Relaxed surfaces of Ca3Al7Pt4 (Immm)

Miller indices refer to the conventional cell with roughly a = 4.2 Å, b = 9.8 Å, c = 12.4 Å. A slab's termination, or an adsorbate's site, needn't be the most stable one. Unless it was free, the lattice is the bulk crystal's, which may come from another functional.

A (010) slab (14 Al, 6 Ca and 8 Pt atoms), relaxed in RPBE with the first 14 atoms held:
28
Lattice="4.2994 0 0 0 13.0987 0 0 0 23.1534" pbc="T T F"
Ca 0 4.132 6.127
Ca 0 8.967 6.127
Al 2.15 6.549 6.302
Ca 0 0 6.471
Al 2.15 2.526 7.974
Al 2.15 10.572 7.974
Al 0 6.549 8.209
Pt 2.15 5.038 8.444
Pt 2.15 8.06 8.444
Pt 0 1.511 9.003
Pt 0 11.588 9.003
Al 2.15 0 9.237
Al 0 4.055 9.467
Al 0 9.044 9.467
Al 0 0 11.187
Ca 2.15 2.546 11.202
Ca 2.15 6.549 11.161
Ca 2.15 10.553 11.202
Al 0 3.998 13.197
Al 0 9.101 13.197
Al 2.15 0 13.334
Pt 0 1.485 13.375
Pt 0 11.614 13.375
Pt 2.15 5.129 13.845
Pt 2.15 7.97 13.845
Al 0 6.549 14.199
Al 2.15 2.632 14.263
Al 2.15 10.467 14.263

A (010) slab (14 Al, 6 Ca and 8 Pt atoms), relaxed in RPBE with the first 14 atoms held:
28
Lattice="4.2994 0 0 0 13.0987 0 0 0 23.1534" pbc="T T F"
Al 2.15 2.626 6.401
Al 0 6.549 6.436
Al 2.15 10.472 6.401
Pt 2.15 5.127 6.796
Pt 2.15 7.972 6.796
Al 2.15 0 7.334
Pt 0 1.485 7.288
Pt 0 11.614 7.288
Al 0 3.998 7.454
Al 0 9.1 7.454
Al 0 0 9.467
Ca 2.15 2.555 9.467
Ca 2.15 6.549 9.467
Ca 2.15 10.544 9.467
Al 0 4.024 11.339
Al 0 9.075 11.339
Al 2.15 0 11.384
Pt 0 1.513 11.602
Pt 0 11.586 11.602
Pt 2.15 5.007 12.28
Pt 2.15 8.092 12.28
Al 0 6.549 12.478
Al 2.15 2.488 12.724
Al 2.15 10.611 12.724
Ca 0 0 14.155
Al 2.15 6.549 14.395
Ca 0 4.134 14.606
Ca 0 8.965 14.606

A (010) slab with N added as an adsorbate (28 Al, 12 Ca, 1 N and 16 Pt atoms), relaxed in RPBE with the first 28 atoms held:
57
Lattice="8.5988 0 0 0 13.0987 0 0 0 23.1534" pbc="T T F"
Al 2.15 2.626 6.401
Al 6.449 2.626 6.401
Al 0 6.549 6.436
Al 4.299 6.549 6.436
Al 2.15 10.472 6.401
Al 6.449 10.472 6.401
Pt 2.15 5.127 6.796
Pt 6.449 5.127 6.796
Pt 2.15 7.972 6.796
Pt 6.449 7.972 6.796
Al 2.15 0 7.334
Al 6.449 0 7.334
Pt 0 1.485 7.288
Pt 4.299 1.485 7.288
Pt 0 11.614 7.288
Pt 4.299 11.614 7.288
Al 0 3.998 7.454
Al 4.299 3.998 7.454
Al 0 9.1 7.454
Al 4.299 9.1 7.454
Al 0 0 9.467
Al 4.299 0 9.467
Ca 2.15 2.555 9.467
Ca 6.449 2.555 9.467
Ca 2.15 6.549 9.467
Ca 6.449 6.549 9.467
Ca 2.15 10.544 9.467
Ca 6.449 10.544 9.467
Al 4.299 3.982 11.346
Al 4.299 9.116 11.347
Al 2.14 0 11.38
Al 6.459 0 11.38
Al 0 4.042 11.354
Al 0 9.056 11.354
Pt 0 1.521 11.628
Pt 4.299 1.494 11.61
Pt 0 11.577 11.627
Pt 4.299 11.605 11.61
Al 4.299 6.549 12.212
Pt 2.172 5.026 12.346
Pt 6.427 5.026 12.346
Pt 2.172 8.072 12.347
Pt 6.427 8.072 12.347
Al 0 6.549 12.584
Al 2.159 2.489 12.749
Al 6.439 2.489 12.749
Al 2.159 10.61 12.748
Al 6.44 10.61 12.748
Ca 0 -0.001 14.162
Ca 4.299 0 14.177
Al 1.943 6.549 14.475
Al 6.655 6.549 14.475
Ca 0 4.103 14.605
Ca 4.299 4.205 14.601
N 0 6.549 14.634
Ca 4.299 8.894 14.602
Ca 0 8.995 14.606

A (010) slab with N added as an adsorbate (28 Al, 12 Ca, 1 N and 16 Pt atoms), relaxed in RPBE with the first 28 atoms held:
57
Lattice="8.5988 0 0 0 13.0987 0 0 0 23.1534" pbc="T T F"
Al 2.15 2.626 6.401
Al 6.449 2.626 6.401
Al 0 6.549 6.436
Al 4.299 6.549 6.436
Al 2.15 10.472 6.401
Al 6.449 10.472 6.401
Pt 2.15 5.127 6.796
Pt 6.449 5.127 6.796
Pt 2.15 7.972 6.796
Pt 6.449 7.972 6.796
Al 2.15 0 7.334
Al 6.449 0 7.334
Pt 0 1.485 7.288
Pt 4.299 1.485 7.288
Pt 0 11.614 7.288
Pt 4.299 11.614 7.288
Al 0 3.998 7.454
Al 4.299 3.998 7.454
Al 0 9.1 7.454
Al 4.299 9.1 7.454
Al 0 0 9.467
Al 4.299 0 9.467
Ca 2.15 2.555 9.467
Ca 6.449 2.555 9.467
Ca 2.15 6.549 9.467
Ca 6.449 6.549 9.467
Ca 2.15 10.544 9.467
Ca 6.449 10.544 9.467
Al 0 4.002 11.337
Al 4.299 4.002 11.337
Al 4.311 9.049 11.329
Al 8.587 9.051 11.333
Al 2.149 13.097 11.287
Al 6.448 13.081 11.484
Pt 4.328 11.556 11.567
Pt 8.567 11.557 11.567
Pt 4.31 1.471 11.671
Pt 8.586 1.471 11.671
Pt 2.15 8.068 12.215
Pt 2.149 4.971 12.283
Pt 6.449 4.997 12.307
Pt 6.448 8.059 12.264
Al 0.01 6.556 12.519
Al 4.289 6.556 12.517
Al 6.448 2.491 12.706
Al 2.149 10.61 12.652
Al 2.149 2.441 12.752
Al 6.448 10.553 12.767
Ca 0.38 12.742 14.228
Ca 3.922 12.74 14.227
Al 2.149 6.538 14.393
Al 6.449 6.641 14.414
N 2.149 11.01 14.513
Ca 0.006 4.125 14.599
Ca 4.292 4.127 14.599
Ca 0.321 9.186 14.623
Ca 3.98 9.181 14.62
